Relaxed point defects in CaMg2N2 (P-3m1)

Each is one defect in a periodic cell, named by the atoms that it adds and removes. Nearby atoms may have rearranged, and its site needn't be the most stable one. Unless it was free, the lattice is the bulk crystal's, which may come from another functional.

N in place of one Ca atom (Ca17Mg36N37, charge -3), loosely relaxed in r2SCAN:
90
Lattice="10.5897 0 0 5.2949 9.171 0 0 0 12.1125" pbc="T T T"
Ca 3.493 0.052 0.053
Ca 6.988 6.119 0.056
N 9.325 0.746 0.668
N 5.235 1.048 1.633
N 10.598 4.027 1.59
N 3.515 4.081 1.64
N 6.999 4.11 1.636
N 8.818 7.133 1.554
N 12.4 7.141 1.58
N 1.861 1.053 1.713
N 5.315 7.028 1.715
N 8.592 1.123 1.932
Mg 14.254 8.238 1.941
Mg 10.562 1.874 1.983
Mg 8.821 5.029 2.101
Mg 6.955 8.21 2.073
Mg 10.642 8.179 2.106
Mg 3.538 2.089 2.216
Mg 6.912 2.122 2.221
Mg 5.249 5.06 2.216
Mg 12.356 5.088 2.164
Mg 10.585 3.986 3.798
Mg 8.799 7.146 3.759
Mg 12.437 7.179 3.798
Mg 1.764 1.033 3.855
Mg 5.264 0.992 3.885
Mg 8.78 1.025 3.938
Mg 7.063 4.114 3.886
Mg 5.274 7.125 3.853
Mg 3.502 4.091 3.961
N 8.835 5.1 4.375
N 12.322 5.108 4.403
N 7.062 8.146 4.435
N 10.592 8.133 4.372
N 3.529 2.043 4.488
N 10.592 2.011 4.47
N 6.998 2.069 4.45
N 5.288 5.087 4.486
N 14.137 8.148 4.507
Ca 10.588 6.11 5.924
Ca 10.56 0.011 6.018
Ca 7.059 6.142 6.033
Ca 8.791 9.148 6.031
Ca 5.365 3.012 6.092
Ca 8.825 3.047 6.077
Ca 12.289 3.008 6.108
Ca 14.127 6.193 6.108
Ca 12.362 9.165 6.09
N 8.826 1.018 7.409
N 1.775 1.017 7.661
N 5.317 1.003 7.698
N 3.516 4.076 7.691
N 7.078 4.055 7.696
N 10.573 4.072 7.663
N 5.293 7.114 7.662
N 8.794 7.146 7.653
N 12.344 7.144 7.668
Mg 3.556 2.044 8.201
Mg 5.294 5.056 8.202
Mg 8.827 5.11 8.23
Mg 12.335 5.103 8.203
Mg 10.57 8.13 8.233
Mg 7.019 8.165 8.223
Mg 10.446 1.944 8.341
Mg 14.124 8.319 8.341
Mg 7.242 1.928 8.423
Mg 5.266 1.022 9.92
Mg 1.837 1.061 9.872
Mg 3.506 4.078 9.92
Mg 7.034 4.095 9.92
Mg 10.617 4.074 9.887
Mg 5.29 7.039 9.871
Mg 12.362 7.111 9.892
Mg 8.771 7.156 9.934
N 10.742 2.095 10.407
N 8.824 5.108 10.442
N 14.143 7.977 10.406
N 10.568 8.136 10.446
N 6.977 8.191 10.419
N 3.535 2.044 10.483
N 6.907 2.123 10.542
N 5.282 5.075 10.483
N 12.344 5.098 10.472
Mg 10.21 0.208 11.163
Ca 7.222 0.102 11.938
Ca 8.822 2.866 11.915
Ca 12.31 3.002 12.108
Ca 5.273 3.063 12.066
Ca 10.581 6.113 12.054
Ca 14.124 6.144 12.092

N in place of one Ca atom (Ca17Mg36N37, charge -5), loosely relaxed in r2SCAN:
90
Lattice="10.5897 0 0 5.2949 9.171 0 0 0 12.1125" pbc="T T T"
Ca 5.3 3.055 0.01
Ca 7.129 6.005 0.004
Mg 6.626 8.418 1.38
Mg 14.536 8.411 1.416
Mg 10.589 1.596 1.488
N 10.595 4.038 1.518
N 8.831 7.128 1.505
N 12.371 7.132 1.508
N 5.299 1.024 1.627
N 3.542 4.072 1.63
N 7.058 4.072 1.629
N 1.966 1.129 1.738
N 5.301 6.92 1.703
N 8.628 1.135 1.76
Mg 3.602 2.074 2.246
Mg 5.301 5.026 2.238
Mg 8.835 5.085 2.19
Mg 12.356 5.086 2.19
Mg 10.599 8.146 2.188
Mg 6.992 2.078 2.25
Mg 10.598 3.834 3.702
Mg 8.616 7.254 3.679
Mg 12.572 7.254 3.688
Mg 1.719 0.972 3.793
Mg 8.879 0.977 3.802
Mg 5.306 7.213 3.778
Mg 5.3 1.022 3.972
Mg 3.545 4.072 3.961
Mg 7.056 4.076 3.966
N 8.841 5.095 4.327
N 12.352 5.097 4.325
N 10.594 8.137 4.324
N 3.542 2.04 4.485
N 7.052 2.046 4.497
N 5.298 5.097 4.471
N 10.596 1.994 4.583
N 7.037 8.167 4.595
N 14.158 8.165 4.593
Ca 10.595 6.11 5.784
Ca 1.732 2.979 6.046
Ca 8.87 2.984 6.054
Ca 3.584 6.19 6.052
Ca 7.018 6.19 6.053
Ca 5.301 9.165 6.055
Ca 8.743 9.163 6.063
Ca 12.444 9.162 6.063
Ca 5.304 3.053 6.323
N 1.739 0.997 7.519
N 8.863 0.993 7.522
N 5.302 7.166 7.52
N 10.595 4.094 7.609
N 8.829 7.129 7.638
N 12.353 7.129 7.631
N 5.301 1.029 7.787
N 3.547 4.065 7.784
N 7.054 4.067 7.784
Mg 8.832 5.096 8.142
Mg 12.358 5.096 8.137
Mg 10.59 8.142 8.151
Mg 10.597 1.976 8.303
Mg 6.998 8.184 8.33
Mg 14.189 8.175 8.321
Mg 3.325 1.914 8.419
Mg 7.275 1.914 8.415
Mg 5.298 5.339 8.428
Mg 5.302 1.02 9.922
Mg 3.536 4.071 9.92
Mg 7.069 4.068 9.922
Mg 10.595 4.159 9.858
Mg 8.89 7.095 9.872
Mg 12.296 7.09 9.868
N 10.594 2.271 10.342
N 7.251 8.041 10.404
N 13.934 8.036 10.382
N 8.836 5.097 10.483
N 12.354 5.094 10.483
N 10.595 8.143 10.479
Mg 9.234 0.794 10.64
N 3.523 2.028 10.602
N 7.086 2.021 10.597
N 5.303 5.097 10.603
Mg 1.351 0.794 10.673
Mg 5.294 7.631 10.722
N 10.568 0.069 12.11
Ca 1.815 3.135 12.111
Ca 8.789 3.126 12.107
Ca 3.474 6.012 12.111
Ca 10.597 6.111 12.101
Ca 8.945 9.169 12.11
Ca 12.259 9.168 12.11

N in place of one Ca atom (Ca17Mg36N37, charge -2, atomic moments summing to 0.7 μB), loosely relaxed in r2SCAN:
90
Lattice="10.5897 0 0 5.2949 9.171 0 0 0 12.1125" pbc="T T T"
Ca 3.482 0.049 0.037
Ca 6.991 6.137 0.031
N 9.358 0.82 0.729
N 5.243 1.03 1.628
N 10.591 4.024 1.592
N 3.517 4.082 1.639
N 7.026 4.083 1.629
N 8.8 7.133 1.559
N 12.374 7.128 1.591
N 1.873 1.057 1.705
N 5.295 7.036 1.694
N 8.616 1.065 1.882
Mg 10.617 1.919 2.045
Mg 8.825 5.039 2.102
Mg 14.175 8.109 2.119
Mg 6.951 8.216 2.065
Mg 10.615 8.168 2.105
Mg 3.55 2.087 2.212
Mg 6.898 2.101 2.21
Mg 5.259 5.049 2.207
Mg 12.353 5.078 2.159
Mg 10.581 4.011 3.817
Mg 8.787 7.14 3.776
Mg 12.362 7.146 3.83
Mg 1.786 1.024 3.86
Mg 5.259 0.983 3.888
Mg 3.51 4.085 3.948
Mg 7.069 4.104 3.883
Mg 5.311 7.112 3.866
Mg 8.798 1.047 3.962
N 10.597 2.014 4.431
N 7.012 2.054 4.418
N 8.831 5.098 4.388
N 12.325 5.101 4.415
N 7.06 8.147 4.439
N 10.57 8.129 4.391
N 14.122 8.148 4.389
N 3.536 2.039 4.488
N 5.296 5.087 4.475
Ca 10.581 0.008 6.02
Ca 10.572 6.105 5.974
Ca 7.046 -0.001 6.081
Ca 5.359 3.013 6.082
Ca 12.3 3.021 6.096
Ca 8.822 3.064 6.082
Ca 7.062 6.132 6.05
Ca 14.12 6.182 6.091
Ca 8.8 9.148 6.051
N 8.821 1.015 7.381
N 1.763 1.027 7.662
N 5.327 1.006 7.695
N 3.517 4.078 7.671
N 7.075 4.055 7.692
N 10.573 4.068 7.668
N 5.281 7.124 7.657
N 8.796 7.143 7.673
N 12.355 7.157 7.666
Mg 3.559 2.046 8.197
Mg 5.286 5.063 8.189
Mg 8.823 5.106 8.24
Mg 12.345 5.112 8.192
Mg 10.575 8.136 8.239
Mg 7.016 8.171 8.217
Mg 10.432 1.935 8.333
Mg 14.125 8.333 8.339
Mg 7.246 1.926 8.414
Mg 5.268 1.03 9.922
Mg 1.836 1.072 9.871
Mg 3.506 4.083 9.914
Mg 7.01 4.097 9.903
Mg 10.64 4.083 9.873
Mg 5.278 7.039 9.873
Mg 12.369 7.112 9.895
Mg 8.776 7.161 9.935
N 10.723 2.093 10.428
N 8.821 5.096 10.45
N 14.144 7.997 10.44
N 6.962 8.201 10.425
N 3.536 2.052 10.473
N 6.921 2.124 10.547
N 5.275 5.077 10.475
N 12.349 5.102 10.464
N 10.578 8.143 10.457
Mg 10.239 0.198 11.17
Ca 8.834 2.954 11.823
Ca 7.207 0.088 11.929
Ca 12.325 3.008 12.102
Ca 5.277 3.061 12.068
Ca 3.545 6.138 12.091
Ca 10.587 6.117 12.064

N in place of one Ca atom (Ca17Mg36N37, charge -4, atomic moments summing to 0.7 μB), loosely relaxed in r2SCAN:
90
Lattice="10.5897 0 0 5.2949 9.171 0 0 0 12.1125" pbc="T T T"
N 10.552 0.055 0.001
Ca 8.776 3.148 0.002
Ca 3.527 6.106 0.007
Ca 10.624 6.129 -0.001
Ca 12.371 9.164 0.018
Mg 6.539 8.392 1.421
Mg 10.524 1.513 1.485
N 10.573 4.031 1.515
N 8.796 7.129 1.508
N 5.278 1.022 1.634
N 3.529 4.054 1.633
N 7.06 4.071 1.629
N 12.331 7.112 1.603
N 1.918 1.11 1.739
N 5.198 6.932 1.745
N 8.593 1.028 1.781
Mg 14.167 8.177 2.1
Mg 3.573 2.06 2.237
Mg 6.974 2.059 2.234
Mg 5.276 5.011 2.223
Mg 8.846 5.101 2.189
Mg 12.351 5.056 2.18
Mg 10.564 8.159 2.181
Mg 10.592 3.835 3.706
Mg 8.618 7.252 3.696
Mg 1.698 0.97 3.797
Mg 8.859 1.056 3.847
Mg 5.36 7.146 3.83
Mg 12.379 7.14 3.827
Mg 5.279 1.018 3.949
Mg 3.528 4.06 3.946
Mg 7.066 4.078 3.914
N 8.831 5.094 4.335
N 12.321 5.054 4.364
N 10.543 8.135 4.365
N 14.124 8.144 4.396
N 3.519 2.029 4.49
N 7.037 2.057 4.489
N 5.305 5.069 4.475
N 10.59 1.996 4.623
N 7.031 8.165 4.628
Ca 10.538 6.079 5.871
Ca 1.734 2.996 6.05
Ca 7.134 0.001 6.059
Ca 8.854 3.016 6.055
Ca 3.579 6.172 6.053
Ca 7.041 6.155 6.056
Ca 5.301 9.167 6.055
Ca 8.756 9.16 6.056
Ca 5.358 3.09 6.239
N 8.868 1.001 7.486
N 5.306 7.168 7.484
N 10.591 4.107 7.622
N 8.847 7.117 7.637
N 12.373 7.139 7.619
N 1.778 1.016 7.714
N 5.357 1.031 7.746
N 3.576 4.111 7.745
N 7.065 4.074 7.774
Mg 8.829 5.094 8.196
Mg 12.371 5.108 8.16
Mg 10.611 8.147 8.164
Mg 3.523 2.023 8.281
Mg 10.549 2.028 8.264
Mg 7.023 8.108 8.281
Mg 14.201 8.188 8.31
Mg 7.274 1.919 8.401
Mg 5.303 5.337 8.415
Mg 5.341 1.004 9.93
Mg 3.544 4.105 9.93
Mg 7.054 4.062 9.92
Mg 10.621 4.162 9.878
Mg 8.913 7.112 9.888
Mg 12.32 7.108 9.872
Mg 1.731 0.997 10.009
N 10.707 2.244 10.333
N 7.288 8.142 10.368
N 13.97 8.064 10.366
N 3.572 2.05 10.507
N 8.836 5.096 10.481
N 12.367 5.113 10.476
N 10.616 8.144 10.479
Mg 9.31 0.82 10.62
N 7.121 2.029 10.595
N 5.322 5.118 10.602
Mg 5.352 7.712 10.684
Ca 3.549 0.004 12.101
Ca 1.769 3.047 12.096
Ca 5.271 3.038 12.111
Ca 7.125 6.008 12.11

N in place of one Mg atom (Ca18Mg35N37, charge +1), loosely relaxed in r2SCAN:
90
Lattice="10.5897 0 0 5.2949 9.171 0 0 0 12.1125" pbc="T T T"
Ca 8.936 2.991 0.174
N 8.71 0.918 1.532
N 10.616 4.222 1.538
N 5.249 1.014 1.615
N 1.635 1.15 1.639
N 3.509 4.097 1.618
N 7.062 4.075 1.627
N 5.272 7.148 1.62
N 12.332 7.149 1.617
N 8.813 7.17 1.612
N 11.214 1.694 2
Mg 7.024 2.023 2.186
Mg 3.701 2.165 2.242
Mg 5.298 5.096 2.181
Mg 8.813 5.129 2.195
Mg 12.355 5.155 2.195
Mg 14.07 8.125 2.198
Mg 10.587 8.156 2.18
Mg 7.043 7.934 2.252
Mg 8.999 1.102 3.72
Mg 10.604 3.897 3.728
Mg 5.31 0.993 3.91
Mg 3.504 4.132 3.914
Mg 7.066 4.072 3.868
Mg 5.236 7.134 3.912
Mg 8.862 7.133 3.91
Mg 12.347 7.14 3.897
Mg 1.702 1.058 4.044
N 3.511 2.043 4.369
N 7.089 2.031 4.391
N 5.29 5.1 4.438
N 8.844 5.076 4.397
N 12.326 5.085 4.417
N 7.05 8.167 4.372
N 10.592 8.152 4.443
N 14.115 8.185 4.421
N 10.611 2.033 4.7
Ca 7.12 0.034 6.003
Ca 8.827 3.056 6.044
Ca 10.599 6.052 6.007
Ca 10.535 0.011 6.104
Ca 5.302 3.07 6.059
Ca 12.325 3.106 6.105
Ca 7.049 6.101 6.056
Ca 14.106 6.123 6.11
Ca 8.85 9.163 6.096
N 1.762 1.023 7.694
N 5.28 1.031 7.663
N 8.82 1.024 7.698
N 3.527 4.083 7.694
N 7.058 4.082 7.662
N 10.586 4.085 7.698
N 5.29 7.141 7.69
N 8.812 7.148 7.657
N 12.37 7.13 7.688
Mg 3.511 2.043 8.238
Mg 7.054 2.043 8.221
Mg 10.585 2.045 8.233
Mg 8.818 5.105 8.221
Mg 10.609 8.145 8.192
Mg 7.049 8.167 8.237
Mg 5.308 5.093 8.252
Mg 12.338 5.103 8.262
Mg 14.107 8.168 8.266
Mg 5.296 1.028 9.893
Mg 8.804 1.059 9.929
Mg 3.533 4.082 9.924
Mg 7.101 4.058 9.941
Mg 10.546 4.082 9.925
Mg 5.297 7.137 9.924
Mg 8.823 7.135 9.888
Mg 12.348 7.143 9.927
Mg 1.743 1.034 9.954
N 3.518 2.037 10.515
N 7.037 2.036 10.472
N 10.584 2.048 10.53
N 5.304 5.095 10.491
N 8.82 5.124 10.477
N 12.347 5.099 10.496
N 7.062 8.168 10.522
N 10.572 8.165 10.472
N 14.117 8.162 10.5
Ca 8.906 9.131 12.022
Ca 7.035 0.005 12.086
Ca 5.326 3.061 12.056
Ca 12.302 3.204 12.077
Ca 7.072 6.089 12.052
Ca 10.583 6.138 12.086
Ca 14.113 6.119 12.1
Ca 15.731 9.154 12.087

N in place of one Mg atom (Ca18Mg35N37, charge +3), loosely relaxed in r2SCAN:
90
Lattice="10.5897 0 0 5.2949 9.171 0 0 0 12.1125" pbc="T T T"
N 5.307 1.019 1.605
N 3.532 4.082 1.589
N 7.054 4.082 1.587
N 5.296 7.13 1.588
N 8.836 7.127 1.604
N 12.36 7.14 1.605
N 1.174 1.364 1.738
N 9.363 1.358 1.743
N 10.561 3.442 1.748
N 10.564 2.05 1.757
Mg 3.602 2.141 2.24
Mg 7.033 2.134 2.233
Mg 5.295 5.097 2.179
Mg 8.731 5.073 2.232
Mg 12.464 5.099 2.239
Mg 7.012 8.038 2.238
Mg 14.18 8.072 2.235
Mg 10.595 8.154 2.181
Mg 5.308 1.007 3.881
Mg 1.6 1.119 3.931
Mg 8.996 1.12 3.946
Mg 10.596 3.885 3.944
Mg 3.54 4.086 3.947
Mg 7.054 4.085 3.936
Mg 5.296 7.128 3.943
Mg 8.852 7.137 3.883
Mg 12.347 7.148 3.884
N 3.5 2.024 4.361
N 7.102 2.026 4.368
N 8.859 5.074 4.368
N 12.327 5.077 4.365
N 7.063 8.188 4.359
N 10.597 8.157 4.43
N 14.127 8.195 4.365
N 5.297 5.099 4.459
N 10.596 2.039 4.842
Ca 3.511 0.016 6.015
Ca 7.088 0.017 6.026
Ca 10.597 6.09 6.023
Ca 10.595 0.023 6.138
Ca 12.339 3.044 6.138
Ca 5.3 3.058 6.096
Ca 8.847 3.052 6.134
Ca 3.531 6.116 6.099
Ca 7.065 6.119 6.096
N 1.777 1.015 7.715
N 5.298 1.036 7.672
N 8.82 1.016 7.713
N 3.533 4.077 7.683
N 7.063 4.077 7.681
N 10.592 4.091 7.717
N 5.296 7.135 7.684
N 8.817 7.13 7.672
N 12.37 7.128 7.674
Mg 3.523 2.033 8.23
Mg 7.072 2.032 8.231
Mg 10.592 2.04 8.222
Mg 5.297 5.096 8.233
Mg 8.835 5.095 8.229
Mg 12.349 5.091 8.229
Mg 7.063 8.163 8.229
Mg 10.592 8.155 8.183
Mg 14.12 8.165 8.231
Mg 1.762 1.026 9.906
Mg 5.297 1.047 9.874
Mg 8.833 1.023 9.903
Mg 3.544 4.084 9.91
Mg 7.05 4.085 9.901
Mg 10.594 4.073 9.907
Mg 5.299 7.121 9.908
Mg 8.805 7.123 9.873
Mg 12.381 7.123 9.874
N 3.526 2.028 10.524
N 7.069 2.029 10.52
N 10.59 2.04 10.508
N 5.298 5.095 10.475
N 8.838 5.097 10.518
N 12.344 5.098 10.521
N 7.069 8.165 10.523
N 10.592 8.153 10.49
N 14.118 8.166 10.522
Ca 1.798 3.081 12.013
Ca 8.788 3.084 11.993
Ca 10.589 6.207 11.975
Ca 5.3 9.132 12.009
Ca 8.912 9.12 11.972
Ca 12.272 9.123 11.973
Ca 5.298 3.071 12.083
Ca 3.542 6.11 12.082
Ca 7.052 6.103 12.083

N in place of one Mg atom (Ca18Mg35N37, charge -1, atomic moments summing to 1.4 μB), loosely relaxed in r2SCAN:
90
Lattice="10.5897 0 0 5.2949 9.171 0 0 0 12.1125" pbc="T T T"
Ca 10.617 6.142 0.003
Ca 7.06 6.156 0.013
Ca 0.092 0.095 0.125
Ca 12.233 2.994 0.249
N 8.595 1.227 0.909
N 10.599 4.263 1.545
N 1.921 0.944 1.554
N 5.36 1.025 1.625
N 3.54 4.086 1.643
N 7.098 4.107 1.631
N 5.347 7.118 1.644
N 8.863 7.158 1.622
N 12.384 7.177 1.63
N 9.078 0.794 2.026
Mg 3.591 2.015 2.196
Mg 7.039 2.096 2.185
Mg 5.313 5.083 2.183
Mg 8.86 5.161 2.201
Mg 12.358 5.154 2.204
Mg 7.131 8.152 2.204
Mg 10.611 8.171 2.194
Mg 14.161 7.929 2.302
Mg 1.586 1.131 3.693
Mg 10.592 3.855 3.69
Mg 5.334 1.033 3.886
Mg 3.535 4.077 3.864
Mg 7.103 4.095 3.883
Mg 5.383 7.114 3.929
Mg 8.849 7.149 3.897
Mg 12.332 7.133 3.933
Mg 8.962 1.026 4.025
N 3.536 2.047 4.402
N 7.121 2.035 4.387
N 5.324 5.082 4.449
N 8.855 5.095 4.419
N 12.352 5.077 4.41
N 7.083 8.181 4.421
N 10.604 8.171 4.438
N 14.151 8.098 4.468
N 10.607 2.036 4.734
Ca 3.483 0.06 5.965
Ca 12.349 3.056 6.035
Ca 10.591 6.024 5.987
Ca 0.073 0.022 6.111
Ca 7.077 0.007 6.087
Ca 5.308 3.089 6.071
Ca 8.881 3.083 6.084
Ca 3.561 6.13 6.064
Ca 7.09 6.111 6.127
N 5.308 1.039 7.64
N 1.779 1.027 7.709
N 8.836 1.043 7.685
N 3.555 4.089 7.679
N 7.067 4.105 7.688
N 10.61 4.102 7.706
N 8.818 7.134 7.667
N 12.376 7.148 7.655
N 5.311 7.155 7.706
Mg 3.532 2.05 8.225
Mg 12.385 5.108 8.22
Mg 10.575 8.151 8.166
Mg 7.086 2.053 8.253
Mg 10.595 2.052 8.251
Mg 5.286 5.121 8.276
Mg 8.851 5.11 8.262
Mg 7.085 8.175 8.265
Mg 14.136 8.197 8.253
Mg 5.295 1.029 9.871
Mg 7.06 4.096 9.92
Mg 10.659 4.101 9.929
Mg 12.357 7.145 9.875
Mg 8.841 7.155 9.927
Mg 1.782 1.066 9.956
Mg 8.836 1.057 10.019
Mg 3.499 4.058 9.966
Mg 5.301 7.182 9.955
N 7.03 2.066 10.435
N 10.599 8.166 10.433
N 3.564 2.035 10.469
N 10.613 2.077 10.502
N 5.294 5.116 10.506
N 8.84 5.125 10.464
N 12.377 5.144 10.47
N 7.077 8.174 10.502
N 14.108 8.162 10.479
Ca 12.24 9.104 11.997
Ca 3.532 0.02 12.109
Ca 5.299 3.043 12.068
Ca 8.922 3.29 12.09
Ca 14.115 6.11 12.065

N in place of one Mg atom (Ca18Mg35N37, charge -3), relaxed in r2SCAN:
90
Lattice="10.5897 0 0 5.2949 9.171 0 0 0 12.1125" pbc="T T T"
Ca 3.534 0.019 0.011
Ca 5.361 3.019 0.019
Ca 10.611 6.114 0.01
Ca 14.122 6.189 0.019
Ca 10.61 0.202 0.264
Ca 9.015 2.974 0.271
Ca 12.261 3 0.28
N 8.464 0.811 0.99
N 2.007 0.951 1.567
N 7.094 4.065 1.644
N 10.653 4.323 1.568
N 8.848 7.144 1.617
N 5.303 7.17 1.641
N 5.33 1.025 1.658
N 3.561 4.094 1.657
N 12.377 7.164 1.656
N 9.389 1.341 2.018
Mg 7.16 1.947 2.162
Mg 3.606 2.024 2.222
Mg 5.326 5.115 2.18
Mg 8.86 5.147 2.19
Mg 12.385 5.172 2.218
Mg 7.125 8.155 2.187
Mg 10.612 8.166 2.185
Mg 14.092 8.286 2.161
Mg 1.537 1.14 3.647
Mg 10.584 3.825 3.652
Mg 7.097 4.048 3.849
Mg 5.287 7.18 3.848
Mg 5.341 1.038 3.876
Mg 3.559 4.096 3.867
Mg 8.839 7.144 3.877
Mg 12.392 7.163 3.874
Mg 9.029 1.141 3.97
N 7.106 2.025 4.445
N 3.555 2.067 4.427
N 5.33 5.116 4.432
N 8.85 5.084 4.406
N 12.384 5.099 4.424
N 7.058 8.182 4.401
N 10.602 8.16 4.425
N 14.13 8.199 4.444
N 10.651 2.074 4.798
Ca 3.475 0.065 5.948
Ca 7.106 0.026 6.028
Ca 1.778 3.064 6.029
Ca 10.622 6.039 5.956
Ca 0.061 0.034 6.104
Ca 5.319 3.074 6.08
Ca 8.883 3.092 6.1
Ca 3.553 6.129 6.076
Ca 7.058 6.115 6.061
N 5.29 1.038 7.631
N 8.817 7.13 7.637
N 12.373 7.124 7.636
N 1.778 1.023 7.721
N 8.838 1.028 7.681
N 3.56 4.096 7.698
N 7.08 4.094 7.683
N 10.599 4.087 7.721
N 5.315 7.14 7.683
Mg 10.58 8.146 8.147
Mg 3.519 2.059 8.243
Mg 12.365 5.077 8.244
Mg 7.085 2.034 8.252
Mg 10.589 2.039 8.264
Mg 5.318 5.106 8.298
Mg 8.847 5.114 8.254
Mg 7.085 8.161 8.25
Mg 14.131 8.181 8.258
Mg 5.279 1.018 9.864
Mg 8.849 7.147 9.921
Mg 12.34 7.121 9.867
Mg 1.771 1.038 9.986
Mg 3.516 4.066 10.014
Mg 7.116 4.054 9.977
Mg 10.608 4.074 9.987
Mg 5.301 7.194 9.974
Mg 8.829 1.023 10.077
N 7.006 2.034 10.396
N 14.086 8.107 10.402
N 10.582 8.152 10.385
N 3.556 2.028 10.477
N 10.61 2.051 10.528
N 5.321 5.111 10.517
N 8.842 5.127 10.474
N 12.362 5.122 10.477
N 7.094 8.151 10.472
Ca 12.238 9.107 11.966
Ca 7.092 6.132 12.094

N in place of one Mg atom (Ca18Mg35N37, charge +2, atomic moments summing to 0.7 μB), relaxed in r2SCAN:
90
Lattice="10.5897 0 0 5.2949 9.171 0 0 0 12.1125" pbc="T T T"
N 5.298 1.025 1.605
N 3.532 4.079 1.6
N 7.061 4.08 1.599
N 5.299 7.135 1.601
N 8.827 7.134 1.604
N 12.358 7.135 1.604
N 10.594 2.045 1.732
N 10.597 3.508 1.747
N 1.268 1.321 1.751
N 9.33 1.317 1.751
Mg 3.523 2.113 2.227
Mg 7.069 2.114 2.226
Mg 5.296 5.097 2.184
Mg 8.766 5.055 2.227
Mg 12.417 5.055 2.227
Mg 6.999 8.116 2.229
Mg 14.186 8.117 2.227
Mg 10.592 8.156 2.18
Mg 5.298 1.021 3.86
Mg 1.581 1.13 3.913
Mg 9.017 1.131 3.911
Mg 10.594 3.863 3.913
Mg 3.541 4.084 3.925
Mg 7.055 4.083 3.924
Mg 5.297 7.127 3.926
Mg 8.833 7.137 3.865
Mg 12.356 7.136 3.862
N 3.496 2.027 4.372
N 7.098 2.027 4.371
N 8.855 5.074 4.375
N 12.328 5.072 4.374
N 7.056 8.189 4.374
N 10.594 8.155 4.417
N 14.128 8.192 4.371
N 5.298 5.097 4.458
N 10.594 2.041 4.862
Ca 3.503 0.02 5.999
Ca 7.093 0.021 5.999
Ca 10.592 6.08 6.003
Ca 10.592 0.018 6.128
Ca 5.297 3.056 6.093
Ca 8.841 3.052 6.124
Ca 12.345 3.052 6.127
Ca 7.066 6.119 6.092
Ca 14.119 6.118 6.091
N 1.777 1.015 7.717
N 5.297 1.036 7.674
N 8.818 1.016 7.717
N 3.535 4.08 7.689
N 7.061 4.078 7.688
N 10.592 4.09 7.717
N 5.296 7.134 7.689
N 8.816 7.128 7.674
N 12.369 7.128 7.674
Mg 3.525 2.035 8.231
Mg 7.068 2.034 8.232
Mg 10.592 2.04 8.218
Mg 5.298 5.097 8.248
Mg 8.833 5.093 8.231
Mg 12.35 5.093 8.231
Mg 7.063 8.161 8.231
Mg 10.592 8.154 8.173
Mg 14.119 8.162 8.232
Mg 1.763 1.025 9.903
Mg 5.298 1.046 9.878
Mg 8.833 1.023 9.904
Mg 3.538 4.08 9.927
Mg 7.058 4.081 9.926
Mg 10.594 4.074 9.902
Mg 5.299 7.132 9.927
Mg 8.808 7.123 9.879
Mg 12.377 7.123 9.878
N 3.528 2.026 10.514
N 7.068 2.026 10.515
N 10.592 2.041 10.498
N 5.297 5.097 10.486
N 8.842 5.098 10.514
N 12.344 5.1 10.513
N 7.072 8.166 10.514
N 10.592 8.154 10.491
N 14.113 8.165 10.515
Ca 10.591 0.011 12.045
Ca 8.836 3.055 12.042
Ca 12.349 3.056 12.041
Ca 10.59 6.192 11.981
Ca 8.895 9.131 11.979
Ca 12.286 9.131 11.977
Ca 5.296 3.063 12.106
Ca 3.537 6.112 12.104
Ca 7.056 6.111 12.105

N in place of one Mg atom (Ca18Mg35N37, charge -2, atomic moments summing to 0.7 μB), loosely relaxed in r2SCAN:
90
Lattice="10.5897 0 0 5.2949 9.171 0 0 0 12.1125" pbc="T T T"
Ca 10.625 6.143 0.01
Ca 7.052 6.17 0.011
Ca 12.241 2.996 0.239
Ca 10.571 0.174 0.267
N 8.551 1.267 0.76
N 1.933 0.952 1.565
N 5.363 1.027 1.639
N 3.543 4.08 1.649
N 10.604 4.273 1.551
N 8.863 7.161 1.618
N 12.381 7.163 1.635
N 7.1 4.111 1.655
N 5.348 7.094 1.654
N 8.952 0.785 1.981
Mg 7.152 2.034 2.131
Mg 3.598 2.013 2.202
Mg 5.318 5.075 2.191
Mg 8.853 5.164 2.209
Mg 12.366 5.15 2.205
Mg 7.127 8.151 2.2
Mg 10.611 8.177 2.204
Mg 14.164 7.966 2.293
Mg 1.587 1.132 3.686
Mg 10.588 3.856 3.686
Mg 5.358 1.053 3.872
Mg 3.54 4.077 3.874
Mg 7.096 4.068 3.872
Mg 5.374 7.11 3.92
Mg 8.849 7.15 3.89
Mg 12.341 7.136 3.924
Mg 8.958 1.035 3.958
N 3.539 2.048 4.409
N 8.852 5.094 4.421
N 12.354 5.076 4.412
N 7.081 8.177 4.417
N 10.606 8.172 4.435
N 7.113 2.044 4.453
N 5.324 5.08 4.463
N 14.155 8.095 4.475
N 10.608 2.037 4.718
Ca 3.487 0.068 5.955
Ca 12.34 3.049 6.037
Ca 10.599 6.02 5.986
Ca 0.055 0.029 6.098
Ca 7.094 0.028 6.07
Ca 5.319 3.08 6.087
Ca 8.87 3.054 6.072
Ca 3.56 6.138 6.072
Ca 7.089 6.105 6.11
N 5.301 1.033 7.644
N 8.826 7.13 7.649
N 1.775 1.028 7.701
N 8.836 1.037 7.671
N 3.555 4.087 7.692
N 7.067 4.113 7.688
N 10.616 4.1 7.699
N 12.378 7.145 7.652
N 5.314 7.155 7.698
Mg 3.523 2.045 8.234
Mg 12.39 5.105 8.222
Mg 10.581 8.149 8.161
Mg 7.097 2.045 8.258
Mg 10.581 2.042 8.265
Mg 5.285 5.129 8.285
Mg 8.854 5.106 8.251
Mg 7.09 8.173 8.251
Mg 14.137 8.207 8.266
Mg 5.293 1.025 9.874
Mg 7.065 4.1 9.916
Mg 10.659 4.103 9.926
Mg 12.358 7.142 9.876
Mg 8.847 7.152 9.919
Mg 1.764 1.048 9.977
Mg 3.513 4.052 9.98
Mg 5.306 7.205 9.972
Mg 8.836 1.058 10.122
N 7.009 2.077 10.4
N 8.847 5.13 10.449
N 10.598 8.159 10.426
N 3.558 2.027 10.478
N 10.629 2.095 10.479
N 5.301 5.123 10.512
N 12.382 5.139 10.473
N 14.101 8.14 10.458
N 7.096 8.162 10.479
Ca 12.249 9.102 12.027
Ca 3.517 0.018 12.106
Ca 5.352 3.017 12.096
Ca 8.929 3.297 12.107
Ca 3.537 6.115 12.074
